Relaxed structures from a DFT study of a free-standing 0.58 nm diameter [010] nanowire of RhSi (Pnma); 6 atoms per repeat

They can include metastable forms, forms that only their symmetry keeps from distorting, and reference structures, such as a clean host or a free molecule. Many lattices were held, and may come from another functional.

A wire (3 Rh and 3 Si atoms), relaxed in PBEsol:
6
Lattice="3.0909 0 0 0 16.4 0 0 -8.2 14.2028" pbc="T F F"
Rh 2.318 3.501 4.9
Si 0.773 4.465 6.262
Si 2.318 2.297 6.786
Rh 0.773 6.248 7.605
Rh 0.773 3.12 8.343
Si 2.318 4.969 8.713

A wire (3 Rh and 3 Si atoms), relaxed in r2SCAN:
6
Lattice="3.0909 0 0 0 16.4 0 0 -8.2 14.2028" pbc="T F F"
Rh 2.318 3.506 4.893
Si 0.773 4.455 6.267
Si 2.318 2.295 6.783
Rh 0.773 6.248 7.596
Rh 0.773 3.115 8.342
Si 2.318 4.98 8.728
